Relaxed structures from a DFT study of N on O's site in amorphous In-Ga oxide (In:Ga = 1:2)

They can include metastable forms and reference structures, such as a clean host or a free molecule. Learned potentials proposed many of the starting structures, and made any amorphous part.

A periodic cell (Ga48In24NO107, charge -1), relaxed in HSE06:
180
Lattice="12.9683 0 0 0 12.9683 0 0 0 12.9683" pbc="T T T"
O 6.511 12.521 0.036
O 8.187 2.004 0.084
O 11 10.199 0.138
O 6.896 4.815 0.232
In 10.282 2.909 0.278
In 8.694 5.941 0.261
O 3.547 11.207 0.546
O 10.323 7.226 0.576
In 3.701 5.822 0.729
Ga 4.788 12.518 0.669
Ga 4.398 2.494 0.76
O 12.228 5.032 0.788
Ga 1.251 11.728 0.774
O 9.29 12.1 0.82
Ga 7.956 0.381 0.967
O 5.366 8.919 0.973
O 1.075 9.918 1.043
Ga 0.86 4.202 1.139
Ga 12.614 1.208 1.224
O 12.432 12.314 1.157
Ga 7.3 9.097 1.336
O 1.7 0.376 1.455
Ga 7.245 3.563 1.473
O 9.086 4.112 1.629
Ga 11.717 6.597 1.595
O 6 2.179 1.665
O 7.709 7.228 1.748
Ga 11.043 11.208 1.718
O 10.851 1.621 1.797
O 3.05 7.539 1.883
O 0.488 2.691 2.132
O 3.287 2.524 2.223
O 2.039 5.127 2.192
O 4.807 5.273 2.372
Ga 4.415 8.553 2.526
O 6.563 10.756 2.511
O 4.538 12.937 2.482
O 0.081 7.362 2.562
O 8.765 9.389 2.561
O 7.907 0.489 2.841
Ga 2.836 0.832 2.773
Ga 0.483 9.325 2.777
O 11.692 9.801 2.933
O 10.456 6.265 3.048
Ga 1.797 6.814 3.149
Ga 8.947 7.642 3.164
O 7.046 4.175 3.259
In 8.363 11.349 3.336
O 10.38 11.922 3.345
Ga 6.159 5.869 3.549
Ga 5.175 11.441 3.47
In 3.516 4.13 3.604
O 1.232 11.001 3.556
In 10.27 1.052 3.681
In 6.096 1.391 3.689
In 9.071 4.549 3.685
O 5.544 7.729 3.734
O 4.035 10.037 3.672
Ga 0.282 2.666 3.979
O 1.672 8.505 4.013
O 12.45 1.032 4.166
O 7.988 6.39 4.314
O 2.436 0.497 4.529
O 9.926 2.932 4.508
O 12.399 4.136 4.625
O 2.464 5.727 4.644
O 4.408 2.45 4.719
Ga 11.227 6.573 4.73
Ga 2.343 10.047 4.779
O 5.748 12.533 4.803
O 10.001 8.01 4.915
In 10.922 10.04 4.87
In 0.585 12.443 4.916
O 1.831 3.133 5.019
O 5.099 5.229 5.009
O 8.922 10.607 5.215
O 7.088 2.242 5.297
O 12.909 6.56 5.31
O 9.581 0.475 5.635
Ga 0.881 4.89 5.63
In 5.304 8.613 5.575
O 10.159 5.505 5.836
Ga 2.984 1.726 5.865
In 5.658 3.533 6.051
Ga 8.73 6.795 6.104
O 3.366 9.183 6.078
O 12.446 9.188 6.091
Ga 3.624 5.95 6.217
O 1.524 11.104 6.237
In 10.946 3.534 6.261
O 11.87 11.743 6.259
Ga 8.281 1.502 6.436
O 7.442 8.189 6.416
Ga 7.895 9.97 6.532
O 6.095 10.34 6.485
Ga 0.463 7.694 6.681
Ga 10.897 0.223 6.884
In 5.451 12.266 6.906
O 11.889 1.77 6.974
O 1.864 6.327 6.996
O 4.817 7.15 6.966
O 3.824 4.297 7.092
O 4.372 1.078 7.166
O 0.098 4.105 7.233
O 7.685 5.723 7.243
O 1.717 1.157 7.267
O 9.162 2.845 7.324
Ga 0.025 10.534 7.369
O 7.349 0.263 7.498
Ga 2.955 9.701 7.77
O 3.626 11.42 7.917
O 6.143 3.247 8.027
O 9.632 7.723 8.044
Ga 0.405 2.317 8.052
O 1.244 8.978 8.053
O 8.763 10.502 8.065
O 12.496 6.878 8.163
In 6.548 7.209 8.159
Ga 2.357 12.707 8.366
In 8.037 4.125 8.494
O 10.022 12.953 8.498
Ga 4.6 4.514 8.749
In 1.128 5.325 8.724
O 11.795 9.729 8.747
Ga 8.261 12.189 8.743
Ga 10.774 6.543 8.833
Ga 10.006 9.363 8.82
O 0.796 11.718 8.854
O 10.03 4.908 9
In 5.112 1.552 9.106
O 6.167 11.67 9.132
O 3.986 8.95 9.163
O 1.384 3.323 9.411
O 5.764 5.793 9.394
Ga 0.014 8.341 9.527
O 12.541 1.448 9.618
O 3.1 5.426 9.602
O 6.76 8.743 9.612
Ga 5.413 10.052 9.587
O 3.291 0.438 9.842
Ga 10.841 0.74 10.014
O 4.494 3.225 10.058
O 1.184 7.015 10.277
In 3.334 7.329 10.432
O 7.531 3.826 10.494
Ga 10.387 3.917 10.511
O 11.486 7.223 10.459
O 6.534 1.063 10.563
O 12.257 4.232 10.599
O 9.57 9.283 10.647
Ga 0.071 11.474 10.573
O 8.308 12.05 10.621
N 9.83 2.119 10.752
O 11.333 12.12 10.879
Ga 0.144 2.568 10.989
O 0.209 9.632 11.002
Ga 7.972 2.159 11.145
In 2.841 3.806 11.094
Ga 7.842 8.556 11.136
Ga 6.5 12.213 11.098
O 5.302 10.66 11.346
In 6.216 5.326 11.368
Ga 2.6 0.544 11.548
O 7.834 6.792 11.463
O 1.771 2.14 11.781
In 12.83 5.851 11.753
O 1.361 12.129 11.837
O 4.542 6.539 11.928
O 2.918 8.801 11.942
In 9.596 11.172 11.962
O 9.976 4.652 12.12
In 11.055 8.464 12.095
O 1.621 4.878 12.48
Ga 1.171 8.928 12.473
O 12.234 2.186 12.618
O 7.854 9.635 12.611
O 4.055 0.949 12.688
O 4.199 3.962 12.734
Ga 4.305 9.78 12.671
O 12.914 7.618 12.829
